Relaxed structures from a DFT study of a Si vacancy near the interface of SiO2 on 4H-SiC(11-20)

They can include metastable forms and reference structures, such as a clean host or a free molecule. Learned potentials proposed many of the starting structures, and made any amorphous part.

A periodic cell (C80H4O57Si105, net moment 2 μB), relaxed in r2SCAN:
246
Lattice="10.6618 0 0 0 10.0772 0 0.455 0.5969 26.1351" pbc="T T T"
C 8.071 2.14 0.53
Si 2.766 0.182 0.617
C 2.791 2.105 0.586
C 6.381 9.546 0.619
Si 8.082 0.237 0.72
Si 4.535 5.215 0.723
C 4.509 7.104 0.66
Si 6.303 7.649 0.674
Si 0.986 2.66 0.772
Si 6.297 2.752 0.775
C 0.896 4.556 0.785
C 6.302 4.624 0.827
Si 9.884 5.378 0.798
C 10.007 7.248 0.76
C 1.048 9.54 0.76
Si 1.132 7.696 0.897
Si 8.989 2.755 2.144
Si 0.089 0.197 2.229
Si 5.409 0.182 2.157
Si 3.663 2.697 2.187
C 3.647 4.58 2.242
C 7.229 7.132 2.24
Si 3.669 7.742 2.246
C 3.635 9.646 2.191
C 8.978 9.684 2.235
C 0.087 2.081 2.267
C 5.429 2.071 2.265
C 8.992 4.646 2.282
Si 1.872 5.188 2.296
Si 7.214 5.25 2.323
Si 9.002 7.797 2.256
C 1.929 7.059 2.385
Si 2.761 0.196 3.743
C 2.762 2.09 3.744
C 8.102 2.113 3.728
C 6.32 9.646 3.711
Si 8.092 0.219 3.763
Si 0.979 2.706 3.801
Si 6.323 2.714 3.793
C 0.981 4.588 3.829
C 6.319 4.613 3.836
Si 4.543 5.229 3.78
Si 9.868 5.236 3.828
C 4.563 7.127 3.76
C 9.838 7.138 3.831
Si 0.98 7.742 3.846
Si 6.322 7.77 3.771
C 0.989 9.633 3.769
Si 0.103 0.188 5.317
Si 5.429 0.174 5.267
C 0.097 2.083 5.335
C 5.442 2.072 5.322
Si 3.665 2.709 5.298
Si 8.978 2.711 5.306
C 3.674 4.61 5.327
Si 1.889 5.223 5.348
Si 3.671 7.758 5.292
C 3.653 9.638 5.276
C 8.986 9.644 5.303
C 8.971 4.615 5.353
Si 7.187 5.272 5.381
C 1.88 7.117 5.367
C 7.088 7.217 5.437
Si 8.931 7.766 5.38
C 6.131 7.895 6.482
Si 2.784 0.177 6.832
C 8.095 2.04 6.847
C 2.781 2.074 6.834
Si 4.617 5.262 6.842
C 4.741 7.208 6.765
C 6.305 9.441 6.768
Si 8.087 10.203 6.84
Si 1.002 2.702 6.869
Si 6.338 2.686 6.861
C 1.004 4.593 6.879
C 6.349 4.578 6.888
Si 9.88 5.225 6.885
C 9.816 7.121 6.925
Si 0.989 7.739 6.898
C 1.003 9.624 6.851
Si 3.779 7.739 8.335
Si 5.474 10.185 8.347
C 5.472 2.022 8.381
C 10.793 2.064 8.412
Si 3.697 2.684 8.364
Si 9.009 2.668 8.395
C 3.716 4.59 8.373
C 9.032 4.557 8.412
Si 1.935 5.209 8.399
Si 7.243 5.15 8.44
C 1.974 7.105 8.376
C 3.689 9.614 8.364
C 9.013 9.636 8.385
Si 10.793 10.25 8.392
Si 8.946 7.761 8.517
C 4.721 7.087 9.832
Si 6.572 7.7 9.834
C 2.81 2.055 9.898
C 8.139 2.054 9.941
Si 6.359 2.642 9.943
C 1.057 4.569 9.943
Si 4.623 5.194 9.914
Si 9.943 5.193 9.933
C 9.969 7.086 9.945
Si 1.082 7.723 9.921
C 1.034 9.615 9.925
C 6.382 9.596 9.893
Si 2.814 10.237 9.909
Si 8.143 10.248 9.926
Si 1.034 2.683 9.951
C 6.37 4.519 9.967
Si 3.698 2.665 11.431
C 1.997 7.091 11.439
C 7.345 7.068 11.439
Si 3.788 7.698 11.388
C 3.712 9.584 11.437
Si 5.475 10.219 11.442
C 5.468 2.032 11.487
C 10.803 2.066 11.516
Si 9.032 2.675 11.472
C 3.731 4.551 11.454
C 9.069 4.558 11.466
Si 1.967 5.197 11.474
Si 7.291 5.175 11.475
Si 9.106 7.715 11.482
C 9.038 9.604 11.457
Si 10.813 10.244 11.475
C 2.769 2.018 12.912
C 4.697 7.018 12.88
Si 6.43 7.717 12.937
C 8.115 2.028 13.001
Si 6.36 2.663 13.04
C 6.412 4.546 13.028
C 1.119 4.607 13.049
Si 4.635 5.141 12.999
Si 9.989 5.214 12.978
C 10.011 7.097 13.017
Si 1.131 7.728 13.004
C 1.038 9.603 13.006
C 6.343 9.605 12.978
Si 2.804 10.214 12.98
Si 8.119 10.209 12.99
Si 1.052 2.709 13.066
Si 3.6 2.576 14.439
Si 9.006 2.714 14.447
Si 3.9 7.661 14.382
C 9.073 4.594 14.485
Si 7.322 5.28 14.503
C 7.305 7.14 14.494
C 2.121 7.187 14.529
Si 9.066 7.685 14.536
C 3.759 9.501 14.471
C 9.025 9.54 14.471
Si 10.735 10.2 14.511
C 5.386 2.018 14.568
C 10.751 2.02 14.593
C 3.761 4.481 14.587
Si 2.03 5.309 14.6
Si 5.485 10.2 14.574
H 8.536 9.92 15.376
H 2.897 2.069 15.632
O 4.798 7.239 15.718
O 0.998 5.038 15.829
O 6.236 9.444 15.83
O 3.101 9.46 15.8
O 5.503 2.676 15.881
O 6.47 4.992 15.868
Si 10.052 5.295 15.923
O 9.736 6.906 15.867
O 0.601 9.448 15.862
O 8.472 2.325 15.966
O 0.361 2.408 16.007
Si 5.021 4.269 15.991
Si 6.332 7.797 15.966
Si 1.825 8.389 15.957
Si 9.701 2.786 16.951
O 9.634 4.407 17.227
O 1.681 7.595 17.347
O 4.378 4.607 17.422
O 6.96 7.463 17.431
O 9.669 2.047 18.352
Si 1.724 7.789 18.947
Si 7.165 8.103 18.92
Si 4.555 4.287 18.988
O 8.601 8.865 18.985
O 5.854 9.033 19.136
O 3.293 8.057 19.233
O 3.954 2.842 19.3
O 0.616 8.906 19.349
O 6.121 4.301 19.364
O 3.753 10.453 19.623
O 1.397 6.463 19.827
Si 9.311 2.106 19.924
O 3.768 5.357 19.884
Si 4.412 9.027 19.86
Si 9.828 9.202 20.012
O 7.761 2.442 20.18
O 7.188 7.068 20.156
Si 3.291 1.747 20.252
O 1.693 1.954 20.261
O 9.685 0.655 20.481
O 10.169 3.21 20.729
Si 6.869 3.688 20.663
Si 2.474 5.703 20.783
Si 0.99 2.971 21.305
O 1.777 4.379 21.375
O 7.729 4.859 21.351
O 9.718 8.396 21.401
O 4.601 8.648 21.419
Si 7.162 6.345 21.604
O 3.695 1.793 21.814
O 5.788 3.248 21.758
O 3.007 6.614 22.018
O 5.644 6.356 22.182
Si 4.397 7.37 22.39
Si 4.978 2.217 22.679
O 8.092 7.007 22.75
O 0.991 2.315 22.796
Si 8.97 8.36 22.827
O 5.878 0.931 22.993
O 7.975 9.592 23.131
Si 7.172 0.673 23.927
O 8.049 2.043 23.937
O 4.375 7.902 23.913
O 4.509 2.919 24.045
O 10.104 8.288 23.985
O 10.011 3.793 24.052
Si 0.829 3.153 24.168
O 2.194 4.044 24.344
O 7.561 4.582 24.447
Si 8.614 3.323 24.753
Si 3.609 3.689 25.125
Si 3.924 8.37 25.38
Si 10.263 8.997 25.421
O 6.445 10.481 25.381
O 4.289 5.117 25.534
Si 7.736 5.817 25.517
O 7.416 7.442 25.48
O 0.929 9.973 25.535
O 3.832 10.011 25.477
O 9.111 10.134 25.533
O 0.729 2.473 25.64
H 5.984 2.904 25.748
O 9.346 5.672 25.693
O 2.435 7.764 25.715
H 1.877 5.552 26.05

A periodic cell (C80H4O57Si105, charge -2, net moment 2 μB), relaxed in r2SCAN:
246
Lattice="10.6618 0 0 0 10.0772 0 0.455 0.5969 26.1351" pbc="T T T"
C 8.11 2.118 0.515
Si 2.813 0.155 0.629
C 2.828 2.081 0.584
C 4.562 7.081 0.649
Si 6.357 7.625 0.644
C 6.422 9.524 0.603
Si 8.125 0.21 0.714
Si 4.58 5.192 0.725
C 10.06 7.225 0.73
Si 1.025 2.64 0.782
Si 6.335 2.73 0.773
C 0.937 4.534 0.777
C 6.344 4.599 0.813
Si 9.922 5.356 0.794
C 1.094 9.517 0.753
Si 1.185 7.669 0.89
Si 9.025 2.738 2.149
Si 5.459 0.147 2.166
Si 0.132 0.172 2.23
C 5.469 2.036 2.249
Si 3.708 2.673 2.193
C 3.692 4.554 2.236
C 7.271 7.118 2.174
Si 9.048 7.766 2.239
C 3.684 9.617 2.191
C 9.021 9.66 2.219
C 0.124 2.058 2.263
C 9.031 4.627 2.27
Si 1.921 5.167 2.296
Si 7.25 5.243 2.323
Si 3.741 7.71 2.261
C 2.005 7.035 2.357
C 2.801 2.059 3.735
C 8.139 2.088 3.717
C 6.365 9.614 3.712
Si 2.81 0.165 3.754
Si 8.13 0.191 3.763
Si 1.022 2.686 3.801
Si 6.355 2.691 3.785
C 1.025 4.564 3.817
C 6.352 4.566 3.809
Si 4.593 5.205 3.794
Si 9.914 5.23 3.818
C 4.626 7.099 3.773
C 9.957 7.125 3.76
Si 1.052 7.72 3.815
Si 6.414 7.714 3.804
C 1.039 9.613 3.756
C 7.35 7.053 5.168
Si 5.469 0.149 5.28
Si 0.136 0.162 5.306
C 0.14 2.055 5.324
C 5.464 2.062 5.303
Si 3.696 2.69 5.293
Si 9.026 2.7 5.295
C 3.696 4.569 5.317
C 9.031 4.571 5.334
Si 1.93 5.214 5.342
Si 7.253 5.271 5.334
C 1.924 7.106 5.334
Si 3.739 7.715 5.341
Si 8.994 7.713 5.301
C 3.692 9.612 5.288
C 9.027 9.622 5.289
Si 2.806 0.161 6.835
C 2.801 2.059 6.835
C 8.139 2.066 6.834
C 9.922 7.103 6.846
C 6.347 9.789 6.833
Si 8.128 10.228 6.827
Si 1.027 2.689 6.861
Si 6.352 2.686 6.85
C 1.031 4.576 6.875
C 6.356 4.573 6.86
Si 4.592 5.247 6.863
Si 9.911 5.21 6.857
C 4.44 7.055 6.869
Si 1.033 7.718 6.866
C 1.025 9.612 6.85
C 5.452 2.064 8.405
C 10.792 2.06 8.408
Si 3.683 2.687 8.378
Si 9.015 2.688 8.375
C 3.689 4.564 8.403
C 9.023 4.567 8.393
Si 1.922 5.216 8.404
Si 7.236 5.21 8.382
C 1.897 7.108 8.427
Si 3.7 7.712 8.36
Si 9.012 7.726 8.361
C 3.674 9.61 8.388
C 9.016 9.615 8.379
Si 5.452 10.228 8.37
Si 10.789 10.243 8.384
C 7.328 7.037 8.542
C 2.78 2.053 9.914
C 8.114 2.059 9.925
Si 1.01 2.689 9.946
Si 6.334 2.684 9.934
C 6.35 4.564 9.944
Si 4.579 5.2 9.922
Si 9.906 5.211 9.914
C 4.573 7.092 9.92
C 9.915 7.105 9.933
Si 1.016 7.727 9.936
Si 6.342 7.725 9.902
C 1.004 9.62 9.942
C 6.335 9.614 9.928
Si 2.784 10.237 9.912
Si 8.112 10.238 9.905
C 1.022 4.574 9.951
Si 3.659 2.676 11.435
Si 3.693 7.707 11.431
C 5.434 2.06 11.493
C 10.762 2.078 11.52
Si 8.991 2.69 11.455
C 3.686 4.558 11.474
C 9.023 4.578 11.461
Si 1.92 5.207 11.477
Si 7.243 5.21 11.458
C 1.917 7.101 11.477
C 7.259 7.105 11.47
Si 9.03 7.729 11.452
C 3.667 9.598 11.467
C 8.994 9.619 11.459
Si 5.433 10.246 11.454
Si 10.77 10.255 11.471
C 2.723 2.031 12.926
C 4.635 7.033 12.92
C 8.072 2.044 13.002
Si 6.317 2.685 13.039
C 6.366 4.568 13.032
Si 4.586 5.157 13.006
Si 9.935 5.229 12.968
C 9.938 7.111 13.014
Si 1.058 7.74 13.013
Si 6.369 7.736 12.963
C 0.986 9.617 13.021
C 6.292 9.627 13.002
Si 2.754 10.227 12.991
Si 8.072 10.223 12.984
Si 1.006 2.722 13.062
C 1.067 4.619 13.061
Si 3.553 2.59 14.444
Si 8.959 2.728 14.443
Si 3.844 7.677 14.408
C 9.023 4.609 14.488
Si 7.27 5.298 14.502
C 2.059 7.204 14.546
C 7.247 7.159 14.52
Si 9.007 7.7 14.53
C 3.708 9.519 14.492
C 8.974 9.556 14.474
Si 10.684 10.213 14.515
C 5.342 2.037 14.576
C 10.704 2.033 14.594
C 3.71 4.495 14.602
Si 1.976 5.322 14.603
Si 5.437 10.219 14.584
H 8.48 9.934 15.376
H 2.863 2.082 15.646
O 0.947 5.055 15.841
O 4.741 7.264 15.758
O 3.043 9.479 15.822
O 5.459 2.692 15.895
O 6.422 5.007 15.876
Si 10 5.313 15.917
O 9.686 6.923 15.867
O 0.543 9.467 15.879
O 6.183 9.467 15.853
O 8.433 2.34 15.974
O 0.323 2.426 16.009
Si 4.973 4.283 15.99
Si 6.281 7.819 15.978
Si 1.767 8.406 15.96
Si 9.666 2.807 16.945
O 9.588 4.427 17.23
O 4.345 4.614 17.436
O 6.927 7.489 17.442
O 1.647 7.607 17.355
O 9.659 2.07 18.352
Si 1.732 7.795 18.948
Si 7.162 8.129 18.92
Si 4.553 4.276 18.989
O 8.609 8.877 18.98
O 3.314 8.032 19.214
O 5.861 9.073 19.157
O 4.005 2.807 19.295
O 6.121 4.317 19.356
O 0.637 8.925 19.36
O 3.696 10.427 19.623
O 1.403 6.477 19.841
Si 9.31 2.116 19.923
O 3.749 5.316 19.904
Si 4.407 9.025 19.858
Si 9.838 9.21 20.008
O 7.191 7.086 20.147
O 7.759 2.448 20.176
Si 3.301 1.744 20.255
O 1.711 1.998 20.256
O 9.691 0.664 20.472
O 10.169 3.21 20.739
Si 6.868 3.699 20.656
Si 2.469 5.707 20.802
Si 0.99 2.98 21.322
O 7.741 4.869 21.324
O 1.745 4.404 21.403
O 9.737 8.397 21.388
O 4.596 8.648 21.414
Si 7.178 6.355 21.593
O 5.786 3.264 21.748
O 3.726 1.774 21.808
O 3.022 6.618 22.023
O 5.658 6.359 22.16
Si 4.414 7.373 22.398
Si 5.007 2.212 22.679
O 8.121 7.007 22.723
O 1.018 2.299 22.794
Si 8.999 8.359 22.826
O 5.931 0.939 22.965
O 8.002 9.591 23.107
Si 7.216 0.676 23.923
O 8.101 2.04 23.91
O 4.417 7.903 23.909
O 4.537 2.9 24.041
O 10.053 3.778 24.041
O 10.146 8.288 23.962
Si 0.868 3.138 24.177
O 2.24 4.018 24.328
O 7.607 4.568 24.424
Si 8.656 3.312 24.759
Si 3.646 3.667 25.141
O 7.439 7.414 25.42
Si 3.972 8.353 25.395
Si 10.31 8.981 25.416
O 6.486 10.487 25.363
O 4.328 5.098 25.525
Si 7.77 5.796 25.512
O 0.969 9.966 25.523
O 3.881 9.994 25.476
O 9.148 10.114 25.509
O 0.768 2.457 25.639
H 6.029 2.893 25.734
O 9.382 5.651 25.681
O 2.477 7.751 25.688
H 1.92 5.53 26.044

A periodic cell (C80H4O57Si105, charge -1, net moment 1 μB), relaxed in r2SCAN:
246
Lattice="10.6618 0 0 0 10.0772 0 0.455 0.5969 26.1351" pbc="T T T"
C 8.069 2.149 0.535
Si 2.764 0.189 0.623
C 2.788 2.114 0.589
C 6.38 9.553 0.626
Si 8.081 0.245 0.729
Si 4.531 5.223 0.733
C 4.507 7.113 0.663
Si 6.302 7.657 0.684
Si 0.983 2.669 0.782
Si 6.295 2.761 0.786
C 0.893 4.565 0.791
C 6.299 4.633 0.837
Si 9.88 5.386 0.811
C 10.004 7.256 0.765
C 1.046 9.549 0.764
Si 1.13 7.704 0.904
Si 0.089 0.206 2.238
Si 5.408 0.191 2.167
Si 3.66 2.706 2.197
Si 8.986 2.765 2.158
C 3.643 4.589 2.247
C 7.227 7.141 2.245
C 3.633 9.655 2.192
C 8.977 9.693 2.239
C 0.085 2.09 2.272
C 5.426 2.08 2.271
C 8.989 4.656 2.291
Si 1.867 5.197 2.307
Si 7.21 5.258 2.339
Si 3.667 7.75 2.255
Si 9 7.806 2.268
C 1.926 7.069 2.389
C 2.759 2.099 3.747
C 8.1 2.124 3.733
C 6.321 9.654 3.713
Si 2.761 0.205 3.752
Si 8.092 0.23 3.773
Si 0.976 2.717 3.812
Si 6.319 2.724 3.807
C 0.975 4.599 3.835
C 6.314 4.623 3.847
Si 4.539 5.238 3.793
Si 9.862 5.248 3.843
C 4.561 7.136 3.762
C 9.835 7.149 3.837
Si 6.321 7.778 3.784
C 0.988 9.643 3.771
Si 0.978 7.752 3.856
Si 0.103 0.2 5.327
Si 5.432 0.184 5.277
C 0.094 2.095 5.339
C 5.44 2.08 5.327
Si 3.664 2.719 5.308
Si 8.974 2.727 5.32
C 3.665 4.619 5.332
Si 3.669 7.766 5.301
C 3.656 9.646 5.276
C 8.987 9.657 5.304
C 8.965 4.63 5.363
Si 1.881 5.236 5.361
Si 7.179 5.279 5.408
C 1.877 7.129 5.37
C 7.088 7.225 5.443
Si 8.93 7.778 5.399
C 6.128 7.905 6.481
Si 2.788 0.182 6.837
C 2.778 2.08 6.834
C 8.091 2.058 6.849
C 4.74 7.214 6.764
C 6.31 9.447 6.767
C 1.01 9.637 6.849
Si 1.001 2.72 6.877
Si 6.335 2.704 6.876
C 0.991 4.609 6.884
C 6.34 4.584 6.905
Si 9.857 5.249 6.911
Si 4.616 5.268 6.853
C 9.81 7.145 6.937
Si 0.979 7.75 6.908
Si 8.097 10.223 6.851
Si 3.785 7.733 8.347
Si 0.147 0.206 8.392
C 5.468 2.014 8.38
C 10.797 2.093 8.414
Si 3.699 2.683 8.366
Si 8.998 2.695 8.405
C 3.708 4.585 8.374
C 8.997 4.584 8.425
Si 1.933 5.214 8.405
C 1.975 7.109 8.37
C 3.692 9.611 8.361
C 9.056 9.697 8.374
Si 5.48 10.176 8.356
Si 7.172 5.229 8.506
Si 8.947 7.838 8.55
Si 6.697 7.579 9.67
C 4.717 7.071 9.824
C 8.135 2.046 9.944
C 2.811 2.05 9.898
C 1.054 4.572 9.946
Si 4.618 5.187 9.922
Si 9.936 5.205 9.928
C 10.001 7.092 9.943
Si 1.092 7.722 9.921
C 1.043 9.619 9.921
C 6.391 9.555 9.867
Si 2.822 10.231 9.906
Si 8.138 10.236 9.911
Si 6.349 2.619 9.952
Si 1.038 2.69 9.952
C 6.34 4.459 9.996
Si 3.703 2.648 11.43
C 7.358 7.035 11.395
C 2.005 7.084 11.44
Si 3.801 7.68 11.365
C 3.717 9.566 11.431
C 9.042 9.592 11.446
Si 5.488 10.179 11.411
C 5.462 1.994 11.491
C 10.803 2.058 11.513
Si 9.031 2.666 11.464
C 3.722 4.534 11.459
C 9.069 4.545 11.463
Si 7.283 5.149 11.464
Si 1.966 5.192 11.473
Si 9.105 7.699 11.459
Si 10.814 10.235 11.466
C 2.767 2.002 12.911
C 4.705 7 12.867
Si 6.441 7.692 12.889
C 8.115 2.011 12.998
Si 6.357 2.639 13.03
C 6.41 4.521 13.031
C 1.116 4.595 13.05
Si 4.637 5.125 12.989
Si 9.986 5.202 12.968
C 10.014 7.084 13.009
Si 1.133 7.715 12.992
C 1.041 9.591 13
C 6.351 9.58 12.961
Si 2.81 10.196 12.967
Si 8.123 10.19 12.973
Si 1.052 2.698 13.06
Si 3.602 2.56 14.431
Si 9.003 2.699 14.438
Si 3.908 7.644 14.362
C 9.074 4.578 14.482
Si 7.321 5.262 14.492
C 7.309 7.122 14.469
C 2.126 7.174 14.522
Si 9.067 7.67 14.517
C 3.766 9.483 14.458
C 9.028 9.525 14.461
Si 10.738 10.186 14.501
C 5.386 1.998 14.561
C 10.749 2.006 14.588
C 3.761 4.466 14.584
Si 2.029 5.295 14.593
Si 5.492 10.179 14.55
H 8.537 9.905 15.364
H 2.901 2.057 15.629
O 4.802 7.225 15.708
O 0.998 5.032 15.829
O 3.108 9.449 15.79
O 6.242 9.428 15.815
O 5.513 2.663 15.873
O 6.472 4.986 15.869
Si 10.051 5.286 15.911
O 9.731 6.895 15.861
Si 6.338 7.781 15.938
Si 1.832 8.379 15.939
O 0.607 9.438 15.856
O 8.472 2.315 15.965
O 0.361 2.395 16.006
Si 5.026 4.254 15.976
Si 9.702 2.781 16.939
O 9.637 4.401 17.224
O 1.687 7.595 17.341
O 4.385 4.589 17.416
O 6.961 7.458 17.417
O 9.668 2.049 18.349
Si 1.721 7.792 18.936
Si 7.162 8.096 18.902
Si 4.559 4.29 18.98
O 8.596 8.862 18.985
O 5.852 9.027 19.13
O 3.285 8.066 19.241
O 3.954 2.852 19.317
O 0.611 8.906 19.346
O 6.122 4.304 19.367
O 3.766 10.461 19.627
O 1.397 6.465 19.822
Si 9.313 2.11 19.917
O 3.773 5.368 19.871
Si 4.413 9.028 19.858
Si 9.823 9.204 20.008
O 7.184 7.064 20.146
O 7.765 2.448 20.186
Si 3.296 1.75 20.262
O 1.696 1.948 20.271
O 9.682 0.658 20.476
O 10.174 3.212 20.725
Si 6.869 3.693 20.667
Si 2.478 5.708 20.772
Si 0.994 2.975 21.307
O 1.785 4.381 21.363
O 7.728 4.865 21.356
O 9.719 8.406 21.403
O 4.604 8.653 21.419
Si 7.16 6.353 21.6
O 3.697 1.792 21.824
O 5.786 3.253 21.76
O 3.009 6.618 22.01
O 5.643 6.363 22.181
Si 4.395 7.377 22.392
Si 4.979 2.225 22.688
O 8.088 7.021 22.742
O 0.99 2.329 22.8
Si 8.969 8.372 22.829
O 5.881 0.941 23.001
O 7.976 9.606 23.13
Si 7.176 0.683 23.937
O 8.049 2.056 23.941
O 4.365 7.909 23.913
O 4.507 2.933 24.048
O 10.1 8.298 23.989
O 10.008 3.803 24.055
Si 0.828 3.166 24.174
O 2.195 4.055 24.344
O 7.56 4.594 24.454
Si 8.613 3.334 24.766
Si 3.607 3.698 25.135
Si 3.921 8.377 25.387
Si 10.258 9.005 25.43
O 6.445 10.489 25.386
O 4.288 5.127 25.538
Si 7.733 5.825 25.531
O 7.414 7.449 25.485
O 0.922 9.984 25.538
O 3.829 10.018 25.478
O 9.104 10.143 25.534
O 0.728 2.485 25.643
O 9.343 5.68 25.701
O 2.43 7.775 25.716
H 5.984 2.918 25.754
H 1.873 5.562 26.057

A periodic cell (C80H4O57Si105), relaxed in r2SCAN:
246
Lattice="10.6618 0 0 0 10.0772 0 0.455 0.5969 26.1351" pbc="T T T"
C 8.08 2.152 0.53
Si 2.776 0.194 0.617
C 2.8 2.117 0.588
C 6.39 9.559 0.618
Si 8.092 0.249 0.719
Si 4.545 5.227 0.728
C 4.52 7.117 0.663
Si 6.314 7.662 0.677
Si 0.996 2.672 0.774
Si 6.307 2.766 0.778
C 0.907 4.568 0.788
C 6.313 4.637 0.833
Si 9.895 5.39 0.8
C 10.018 7.26 0.758
C 1.058 9.552 0.758
Si 1.143 7.708 0.897
Si 8.997 2.768 2.145
Si 0.099 0.209 2.228
Si 5.419 0.197 2.156
Si 3.672 2.71 2.19
C 3.658 4.593 2.248
C 7.241 7.148 2.243
Si 3.682 7.755 2.25
C 3.644 9.659 2.191
C 8.988 9.697 2.233
C 0.096 2.093 2.268
C 5.438 2.086 2.268
C 9.002 4.659 2.284
Si 1.883 5.201 2.299
Si 7.224 5.266 2.33
Si 9.013 7.81 2.252
C 1.942 7.072 2.385
Si 2.77 0.208 3.744
C 2.771 2.103 3.747
C 8.11 2.127 3.727
C 6.328 9.664 3.708
Si 8.1 0.234 3.759
Si 0.987 2.718 3.803
Si 6.331 2.733 3.797
C 0.991 4.6 3.832
C 6.332 4.632 3.848
Si 4.555 5.243 3.788
Si 9.877 5.248 3.829
C 4.58 7.14 3.764
C 9.853 7.15 3.824
Si 0.997 7.754 3.845
Si 6.334 7.79 3.78
C 0.998 9.644 3.767
Si 0.11 0.199 5.313
Si 5.436 0.196 5.261
C 0.103 2.092 5.333
C 5.447 2.096 5.323
Si 3.672 2.725 5.302
Si 8.984 2.723 5.304
C 3.684 4.626 5.338
Si 3.703 7.774 5.298
C 3.663 9.651 5.276
C 8.993 9.657 5.299
C 8.978 4.625 5.354
Si 1.9 5.234 5.352
Si 7.198 5.295 5.4
C 1.907 7.128 5.364
Si 8.943 7.78 5.362
C 7.105 7.238 5.45
C 6.144 7.948 6.459
C 6.304 9.468 6.744
Si 2.791 0.184 6.83
C 2.784 2.079 6.833
C 8.098 2.056 6.844
C 4.781 7.222 6.789
C 1.01 9.632 6.846
Si 8.083 10.225 6.831
Si 1.005 2.706 6.869
Si 6.342 2.705 6.868
C 1.006 4.595 6.881
C 6.36 4.605 6.912
Si 9.882 5.223 6.884
Si 4.63 5.28 6.858
C 9.85 7.123 6.886
Si 1.012 7.749 6.884
Si 3.779 7.738 8.337
Si 5.482 10.181 8.338
C 5.472 2.018 8.381
C 10.786 2.068 8.41
Si 3.696 2.678 8.365
Si 8.998 2.677 8.394
C 3.711 4.583 8.377
C 9.014 4.576 8.416
Si 1.933 5.206 8.401
C 1.972 7.104 8.371
Si 9.044 7.779 8.438
C 3.692 9.612 8.363
C 9.013 9.633 8.37
Si 10.795 10.254 8.385
Si 7.218 5.196 8.503
C 4.671 7.064 9.849
Si 6.504 7.601 9.817
C 2.803 2.046 9.897
C 8.129 2.034 9.935
Si 6.348 2.622 9.947
C 1.048 4.565 9.944
Si 4.6 5.168 9.929
Si 9.933 5.187 9.932
C 9.951 7.084 9.926
Si 1.077 7.72 9.915
C 6.383 9.532 9.871
C 1.028 9.61 9.92
Si 2.811 10.229 9.905
Si 8.132 10.223 9.917
Si 1.028 2.677 9.951
C 6.347 4.486 9.992
Si 3.689 2.641 11.434
C 7.331 7.046 11.425
C 1.973 7.077 11.441
Si 3.76 7.681 11.399
C 3.7 9.565 11.436
C 9.029 9.59 11.45
Si 5.47 10.178 11.428
C 5.458 1.996 11.484
C 10.794 2.053 11.513
Si 9.022 2.657 11.468
C 3.714 4.528 11.464
C 9.058 4.542 11.464
Si 7.277 5.15 11.485
Si 1.952 5.181 11.479
Si 9.086 7.704 11.469
Si 10.804 10.232 11.472
C 2.757 1.999 12.915
C 4.683 6.997 12.882
Si 6.417 7.696 12.931
C 8.105 2.01 12.998
Si 6.348 2.638 13.038
C 6.398 4.523 13.036
Si 4.621 5.12 13.005
Si 9.975 5.196 12.976
C 9.992 7.08 13.005
Si 1.112 7.712 13.004
C 1.025 9.588 13.003
C 6.334 9.583 12.972
Si 2.793 10.196 12.979
Si 8.108 10.191 12.984
Si 1.041 2.693 13.066
C 1.105 4.591 13.052
Si 3.588 2.558 14.441
Si 8.994 2.696 14.446
Si 3.888 7.642 14.384
C 9.061 4.576 14.484
Si 7.31 5.26 14.506
C 7.291 7.12 14.488
C 2.106 7.171 14.528
Si 9.051 7.667 14.527
C 3.748 9.482 14.469
C 9.013 9.522 14.465
Si 10.723 10.184 14.509
C 5.375 1.998 14.567
C 10.739 2.003 14.592
C 3.748 4.463 14.592
Si 2.017 5.292 14.603
Si 5.474 10.18 14.569
H 8.523 9.9 15.37
H 2.887 2.049 15.635
O 4.787 7.223 15.721
O 0.985 5.022 15.832
O 3.09 9.444 15.797
O 6.227 9.426 15.824
O 5.497 2.659 15.878
O 6.459 4.977 15.874
Si 10.04 5.28 15.921
O 9.725 6.891 15.857
O 0.589 9.433 15.86
O 8.461 2.308 15.965
O 0.349 2.393 16.006
Si 5.011 4.251 15.994
Si 6.322 7.779 15.964
Si 1.812 8.374 15.957
Si 9.69 2.772 16.949
O 9.619 4.393 17.225
O 1.67 7.583 17.349
O 4.37 4.59 17.424
O 6.958 7.451 17.427
O 9.662 2.038 18.353
Si 1.717 7.794 18.948
Si 7.163 8.094 18.916
Si 4.551 4.295 18.994
O 8.598 8.859 18.981
O 5.853 9.024 19.128
O 3.283 8.078 19.226
O 3.937 2.862 19.326
O 0.609 8.913 19.343
O 6.119 4.305 19.364
O 3.781 10.469 19.626
O 1.396 6.473 19.837
Si 9.307 2.105 19.925
O 3.773 5.383 19.877
Si 4.414 9.03 19.857
Si 9.822 9.202 20.009
O 7.759 2.447 20.182
O 7.189 7.065 20.157
Si 3.293 1.748 20.268
O 1.692 1.935 20.274
O 9.673 0.653 20.484
O 10.173 3.208 20.725
Si 6.866 3.693 20.665
Si 2.477 5.708 20.784
Si 0.993 2.969 21.305
O 1.787 4.374 21.36
O 7.729 4.861 21.356
O 9.719 8.395 21.398
O 4.6 8.646 21.415
Si 7.165 6.348 21.608
O 3.694 1.789 21.83
O 5.78 3.255 21.755
O 3.009 6.612 22.025
O 5.647 6.359 22.186
Si 4.399 7.372 22.393
Si 4.981 2.223 22.684
O 0.993 2.325 22.801
O 8.094 7.015 22.751
Si 8.975 8.366 22.826
O 5.888 0.941 22.993
O 7.985 9.602 23.13
Si 7.183 0.683 23.927
O 8.058 2.056 23.937
O 4.381 7.912 23.913
O 10.112 8.297 23.983
O 4.519 2.927 24.051
O 10.019 3.807 24.055
Si 0.836 3.166 24.17
O 2.204 4.055 24.344
O 7.568 4.595 24.452
Si 8.622 3.336 24.755
Si 3.618 3.701 25.128
Si 3.935 8.382 25.381
Si 10.273 9.008 25.418
O 6.455 10.492 25.381
O 4.298 5.129 25.539
Si 7.745 5.829 25.522
O 7.426 7.454 25.483
O 0.938 9.985 25.533
O 3.843 10.022 25.478
O 9.12 10.146 25.531
O 0.737 2.487 25.643
O 9.355 5.684 25.696
O 2.446 7.776 25.715
H 5.993 2.918 25.751
H 1.888 5.564 26.053
